Relaxed surfaces of TeS8Cd8Mg (P-31m)

Miller indices refer to the conventional cell with roughly a = 6.7 Å, c = 9.5 Å. A slab's termination, or an adsorbate's site, needn't be the most stable one. Unless it was free, the lattice is the bulk crystal's, which may come from another functional.

A (2-1-12) slab (32 Cd, 4 Mg, 32 S and 4 Te atoms), relaxed in r2SCAN with the first 36 atoms held:
72
Lattice="11.6772 0 0 0 11.6799 0 0 0 22.9644" pbc="T T F"
Cd 1.963 5.84 9.943
S 11.644 0 10.029
Te 3.889 0 10.106
Cd 9.727 1.947 10.106
Cd 1.837 2.072 10.12
Cd 5.94 2.072 10.091
S 3.889 3.893 10.106
S 7.85 3.933 10.126
S 11.604 3.933 10.085
Mg 9.727 5.84 10.106
S 7.85 7.747 10.126
S 11.604 7.747 10.085
S 3.889 7.787 10.106
Cd 1.837 9.608 10.12
Cd 5.94 9.608 10.091
Cd 9.727 9.733 10.106
S 7.81 0 10.183
Cd 5.814 5.84 10.269
Cd 0.016 0 12.695
S 9.657 1.907 12.838
Cd 3.993 3.768 12.844
S 9.697 5.84 12.781
Cd 3.993 7.912 12.844
S 9.657 9.773 12.838
Mg 7.78 0 12.859
S 1.942 1.947 12.859
S 5.903 1.907 12.879
Cd 11.567 3.768 12.873
Cd 7.78 3.893 12.859
Te 1.942 5.84 12.859
S 5.863 5.84 12.936
Cd 7.78 7.787 12.859
Cd 11.567 7.912 12.873
S 1.942 9.733 12.859
S 5.903 9.773 12.879
Cd 3.867 0 13.022
Te 5.504 5.84 6.726
Cd 3.861 0 7.295
S 1.976 1.916 7.288
S 6.031 1.938 7.339
S 1.591 5.84 7.305
S 6.031 9.742 7.339
S 1.976 9.764 7.288
S 9.878 1.896 7.355
Cd 3.824 3.72 7.435
Cd 11.604 3.888 7.446
S 9.493 5.84 7.448
Cd 11.604 7.792 7.446
Cd 3.824 7.96 7.435
S 9.878 9.784 7.355
Cd 7.811 0 7.545
Cd 7.847 3.826 7.458
Cd 7.847 7.854 7.458
Mg 11.663 0 7.556
Mg 5.845 5.84 15.408
Cd 9.697 5.84 15.419
S 8.015 0 15.516
Cd 5.903 1.952 15.519
Cd 9.66 2.014 15.506
Cd 2.007 2.12 15.529
Cd 2.007 9.56 15.529
Cd 5.903 9.728 15.519
Cd 9.66 9.666 15.506
S 7.629 3.944 15.609
S 11.476 3.902 15.625
S 7.629 7.736 15.609
S 11.476 7.778 15.625
S 4.239 0 15.66
S 3.855 3.924 15.676
Cd 1.969 5.84 15.669
S 3.855 7.756 15.676
Te 0.327 0 16.238

A (0001) slab (32 Cd, 4 Mg, 32 S and 4 Te atoms), relaxed in r2SCAN with the first 42 atoms held:
72
Lattice="6.7434 0 0 0 11.6799 0 0 0 33.4465" pbc="T T F"
Mg 0 0 11.957
Cd 3.372 1.947 11.957
Cd 0 3.893 11.957
Mg 3.372 5.84 11.957
Cd 0 7.787 11.957
Cd 3.372 9.733 11.957
S 2.202 0 13.477
S 5.643 1.907 13.477
S 2.271 3.933 13.477
S 5.573 5.84 13.477
S 2.271 7.747 13.477
S 5.643 9.773 13.477
Cd 4.35 0 15.057
Cd 1.196 2.072 15.057
Cd 4.568 3.768 15.057
Cd 0.979 5.84 15.057
Cd 4.568 7.912 15.057
Cd 1.196 9.608 15.057
Te 0 0 16.723
S 3.372 1.947 16.723
S 0 3.893 16.723
Te 3.372 5.84 16.723
S 0 7.787 16.723
S 3.372 9.733 16.723
Cd 2.393 0 18.39
Cd 5.547 2.072 18.39
Cd 2.175 3.768 18.39
Cd 5.765 5.84 18.39
Cd 2.175 7.912 18.39
Cd 5.547 9.608 18.39
S 4.542 0 19.969
S 1.101 1.907 19.969
S 4.473 3.933 19.969
S 1.17 5.84 19.969
S 4.473 7.747 19.969
S 1.101 9.773 19.969
Mg 0 0 21.49
Cd 3.372 1.947 21.49
Cd 0 3.893 21.49
Mg 3.372 5.84 21.49
Cd 0 7.787 21.49
Cd 3.372 9.733 21.49
Te 3.617 5.649 6.888
S 3.653 1.431 7.331
S 0.185 8.292 7.402
Cd 2.682 3.592 8.463
Cd 5.74 6.31 8.574
Cd 2.237 7.411 8.597
Cd 5.464 1.937 8.945
Cd 2.404 0.123 9.005
Cd 5.793 9.613 9.117
S 0.988 2.212 9.985
S 0.928 5.941 10.424
S 4.266 7.769 10.402
S 1.246 10.11 10.461
S 4.708 11.536 10.463
S 4.356 3.836 10.565
S 5.759 2.004 22.881
S 5.407 5.984 22.983
S 2.125 7.41 22.986
S 5.849 9.751 23.044
S 2.444 11.579 23.022
S 2.384 3.628 23.462
Cd 4.323 7.907 24.329
Cd 0.967 5.717 24.441
Cd 4.651 3.903 24.501
Cd 1.135 10.109 24.849
Cd 4.375 11.21 24.872
Cd 0.69 2.248 24.983
S 3.187 9.227 26.044
S 6.462 4.409 26.116
Te 6.498 0.191 26.558

A (10-11) slab (48 Cd, 6 Mg, 48 S and 6 Te atoms), relaxed in r2SCAN with the first 46 atoms held:
108
Lattice="6.7434 0 0 0 22.3596 0 0 0 29.4589" pbc="T T F"
Cd 3.372 11.177 11.41
Cd 0 22.357 11.41
S 2.271 1.315 12.17
Te 3.372 5.079 12.24
S 5.643 12.494 12.17
Te 0 16.258 12.24
S 4.473 8.843 12.309
S 1.101 20.022 12.309
Cd 4.568 2.575 13.136
Cd 5.765 6.5 13.11
Cd 0 10.16 13.069
Cd 1.196 13.755 13.136
Cd 2.393 17.679 13.11
Cd 3.372 21.34 13.069
S 5.643 0.256 13.898
S 0 4.062 13.899
S 1.17 7.847 13.935
S 2.271 11.436 13.898
S 3.372 15.242 13.899
S 4.542 19.026 13.935
Cd 1.196 1.69 14.582
Cd 4.568 12.869 14.582
Mg 3.372 9.143 14.729
Mg 0 20.323 14.729
Cd 2.175 5.417 14.877
Cd 5.547 16.597 14.877
S 5.573 10.44 15.524
S 2.202 21.62 15.524
S 3.372 3.045 15.559
S 4.473 6.851 15.561
S 0 14.225 15.559
S 1.101 18.03 15.561
Cd 4.35 0.607 16.349
Cd 5.547 4.531 16.323
Cd 0.979 11.787 16.349
Cd 2.175 15.711 16.323
Cd 0 8.126 16.389
Cd 3.372 19.306 16.389
S 2.271 9.444 17.15
S 5.643 20.624 17.15
Te 0 2.028 17.219
Te 3.372 13.208 17.219
S 1.101 5.792 17.289
S 4.473 16.972 17.289
Cd 3.372 7.109 18.049
Cd 0 18.289 18.049
Te 3.857 19.147 6.787
S 6.092 4.228 7.263
S 1.439 11.702 7.295
Cd 0.252 2.116 8.235
Cd 2.425 9.619 8.203
Cd 3.389 12.933 8.165
Cd 4.836 16.939 8.219
Cd 5.841 20.499 8.153
Cd 1.237 5.519 8.261
S 3.058 7.216 8.643
S 5.31 14.455 8.659
S 0.927 22.099 8.781
S 2.499 3.216 9.042
S 0.292 18.208 8.981
S 4.722 10.724 9.061
Cd 4.659 4.708 9.348
Cd 2.496 19.601 9.302
Mg 0.131 12.111 9.427
Cd 1.408 16.045 9.833
Mg 3.442 1.124 10.045
Cd 5.609 8.544 9.979
S 4.337 21.126 10.445
S 6.589 6.254 10.469
S 2.072 13.618 10.463
S 5.646 2.287 10.628
S 1.153 9.914 10.632
S 3.548 17.345 10.563
Cd 2.262 7.568 11.247
Cd 4.463 14.755 11.22
Cd 5.717 18.832 11.343
Cd 1.062 3.634 11.387
Cd 5.681 14.652 18.072
Cd 1.026 21.814 18.116
Cd 2.28 3.532 18.239
Cd 4.481 10.719 18.212
S 5.591 8.373 18.827
S 1.097 15.999 18.831
S 3.195 0.941 18.896
S 4.671 4.669 18.996
S 0.155 12.032 18.99
S 2.407 19.52 19.014
Mg 3.301 17.162 19.414
Cd 1.134 9.743 19.48
Cd 5.336 2.242 19.626
Mg 6.612 6.175 20.032
Cd 2.085 13.579 20.11
Cd 4.247 21.045 20.157
S 2.022 7.562 20.398
S 4.245 15.071 20.417
S 6.451 0.078 20.478
S 5.816 18.547 20.678
S 1.433 3.831 20.8
S 3.685 11.071 20.816
Cd 1.907 1.347 21.24
Cd 5.506 12.768 21.198
Cd 6.492 16.171 21.224
Cd 3.354 5.353 21.294
Cd 4.318 8.667 21.256
Cd 0.902 20.147 21.306
S 5.304 6.585 22.164
S 0.651 14.058 22.196
Te 2.886 21.499 22.672

A (2-1-11) slab (32 Cd, 4 Mg, 32 S and 4 Te atoms), relaxed in r2SCAN with the first 27 atoms held:
72
Lattice="11.6772 0 0 5.8358 10.1143 0 0 0 27.0949" pbc="T T F"
S 7.783 2.247 11.427
S 5.836 5.618 11.427
Te 15.566 8.99 11.427
Cd 5.166 2.984 11.794
Cd 14.896 6.21 12
Cd 12.824 9.799 12
S 12.28 7.092 12.421
S 4.457 0.372 12.486
S 2.55 3.675 12.486
Mg 1.944 1.123 13.017
Cd 11.674 4.494 13.017
Cd 9.727 7.866 13.017
S 11.109 1.874 13.547
S 7.174 8.686 13.547
S 9.122 5.268 13.613
Cd 8.578 2.561 14.034
Cd 6.505 6.15 14.034
Cd 16.235 9.376 14.239
Te 5.836 3.37 14.606
S 15.566 6.742 14.606
S 13.619 10.113 14.606
Cd 12.949 7.479 14.973
Cd 5.166 0.591 15.178
Cd 3.094 4.18 15.178
S 2.55 1.473 15.599
S 12.24 4.867 15.665
S 10.333 8.17 15.665
S 8.741 9.864 7.192
S 11.278 6.119 7.316
Cd 9.357 7.559 7.54
Cd 0.545 0.05 7.81
Cd 10.364 3.894 7.768
Te 7.459 4.26 7.778
S 10.155 1.427 7.908
S 5.314 7.801 8.072
Cd 14.633 8.34 8.731
Cd 6.934 1.738 8.866
Cd 4.996 5.258 8.865
S 12.364 9.359 9.237
S 4.405 2.609 9.359
S 14.161 5.77 9.436
Cd 3.734 0.064 9.663
Mg 11.707 6.56 9.77
Cd 1.904 3.278 9.983
S 9.078 7.458 10.348
S 1.265 0.789 10.524
Cd 10.315 1.579 10.537
S 10.967 4.166 10.494
Cd 6.518 8.088 10.487
Cd 8.316 4.831 10.602
Mg 9.682 5.402 15.944
Cd 11.719 2.272 16.082
Cd 7.82 9.013 16.095
S 9.219 2.962 16.766
S 16.96 9.398 16.82
S 7.383 6.112 17.01
Cd 4.589 6.968 17.111
Cd 6.446 3.763 17.331
Cd 8.554 0.456 17.487
S 3.856 4.688 17.842
S 5.801 1.376 18.001
Cd 3.383 2.04 18.052
Te 13.436 7.884 18.208
Cd 10.932 9.021 18.151
Cd 12.805 5.131 18.273
S 12.701 2.522 18.701
S 8.431 9.275 18.871
Mg 0.168 0.262 18.972
Cd 8.787 6.81 18.976
Cd 10.024 3.065 19.393
S 10.591 5.406 19.78
S 9.623 0.72 19.861

A (2-1-12) slab (64 Cd, 8 Mg, 64 S and 8 Te atoms), relaxed in r2SCAN with the first 72 atoms held:
144
Lattice="11.6799 0 0 0 23.3543 0 0 0 22.9644" pbc="T T F"
Cd 5.84 9.714 9.943
Cd 5.84 21.391 9.943
S 0 0.033 10.029
S 0 11.71 10.029
S 3.933 0.073 10.085
S 7.747 0.073 10.085
Cd 1.947 1.95 10.106
Mg 5.84 1.95 10.106
Cd 9.733 1.95 10.106
S 3.933 3.827 10.126
S 7.747 3.827 10.126
Cd 2.072 5.737 10.091
Cd 9.608 5.737 10.091
Te 0 7.788 10.106
S 3.893 7.788 10.106
S 7.787 7.788 10.106
Cd 2.072 9.84 10.12
Cd 9.608 9.84 10.12
S 3.933 11.75 10.085
S 7.747 11.75 10.085
Cd 1.947 13.627 10.106
Mg 5.84 13.627 10.106
Cd 9.733 13.627 10.106
S 3.933 15.504 10.126
S 7.747 15.504 10.126
Cd 2.072 17.414 10.091
Cd 9.608 17.414 10.091
Te 0 19.466 10.106
S 3.893 19.466 10.106
S 7.787 19.466 10.106
Cd 2.072 21.517 10.12
Cd 9.608 21.517 10.12
S 0 3.867 10.183
S 0 15.544 10.183
Cd 5.84 5.863 10.269
Cd 5.84 17.54 10.269
Cd 0 11.661 12.695
Cd 0 23.338 12.695
S 1.907 2.02 12.838
S 5.84 1.98 12.781
S 9.773 2.02 12.838
Cd 3.768 7.684 12.844
Cd 7.912 7.684 12.844
S 1.907 13.697 12.838
S 5.84 13.657 12.781
S 9.773 13.697 12.838
Cd 3.768 19.361 12.844
Cd 7.912 19.361 12.844
Cd 3.768 0.11 12.873
Cd 7.912 0.11 12.873
Mg 0 3.897 12.859
Cd 3.893 3.897 12.859
Cd 7.787 3.897 12.859
S 1.907 5.774 12.879
S 5.84 5.814 12.936
S 9.773 5.774 12.879
S 1.947 9.736 12.859
Te 5.84 9.736 12.859
S 9.733 9.736 12.859
Cd 3.768 11.787 12.873
Cd 7.912 11.787 12.873
Mg 0 15.574 12.859
Cd 3.893 15.574 12.859
Cd 7.787 15.574 12.859
S 1.907 17.451 12.879
S 5.84 17.491 12.936
S 9.773 17.451 12.879
S 1.947 21.413 12.859
Te 5.84 21.413 12.859
S 9.733 21.413 12.859
Cd 0 7.81 13.022
Cd 0 19.487 13.022
Te 6.414 5.762 6.266
Te 5.266 17.439 6.266
S 1.493 9.769 7.108
S 10.186 21.446 7.108
Cd 11.312 8.078 7.242
Cd 0.368 19.755 7.242
S 9.46 1.818 7.31
S 1.522 1.882 7.32
Cd 8.236 4.017 7.333
S 2.413 5.763 7.321
S 10.215 5.767 7.266
S 5.384 9.681 7.287
S 9.3 9.788 7.312
S 2.22 13.495 7.31
S 10.158 13.559 7.32
Cd 3.443 15.694 7.333
S 1.465 17.444 7.266
S 9.267 17.44 7.321
S 6.296 21.358 7.287
S 2.38 21.465 7.312
Cd 7.536 0.212 7.432
Cd 3.603 0.338 7.445
S 5.538 1.916 7.43
Cd 7.51 8.033 7.403
Cd 4.144 11.89 7.432
Cd 8.077 12.015 7.445
S 6.142 13.593 7.43
Cd 4.17 19.71 7.403
Cd 0.39 4.124 7.513
Cd 4.374 4.202 7.493
Cd 3.436 8.077 7.457
Cd 11.29 15.802 7.513
Cd 7.306 15.879 7.493
Cd 8.244 19.754 7.457
Mg 11.381 0.245 7.555
Mg 0.299 11.922 7.555
Mg 5.541 5.602 15.409
Mg 6.139 17.279 15.409
Cd 10.214 1.645 15.471
Cd 6.229 1.722 15.452
S 11.377 3.931 15.534
Cd 9.443 5.509 15.519
Cd 1.696 5.634 15.533
Cd 2.404 9.447 15.507
Cd 1.466 13.322 15.471
Cd 5.45 13.4 15.452
S 0.302 15.608 15.534
Cd 2.237 17.186 15.519
Cd 9.984 17.312 15.533
Cd 9.276 21.124 15.507
S 8.253 0.084 15.643
Cd 2.397 1.83 15.632
S 7.362 3.965 15.645
Cd 10.01 9.491 15.561
S 3.427 11.761 15.643
Cd 9.283 13.507 15.632
S 4.318 15.642 15.645
Cd 1.67 21.168 15.561
S 4.375 0.08 15.699
S 3.62 4.029 15.654
S 8.22 7.736 15.652
S 0.456 7.843 15.677
Cd 6.208 9.446 15.722
S 7.305 11.757 15.699
S 8.06 15.706 15.654
S 3.46 19.413 15.652
S 11.224 19.52 15.677
Cd 5.472 21.123 15.722
S 4.346 7.755 15.857
S 7.333 19.432 15.857
Te 0.574 0.085 16.699
Te 11.106 11.762 16.699
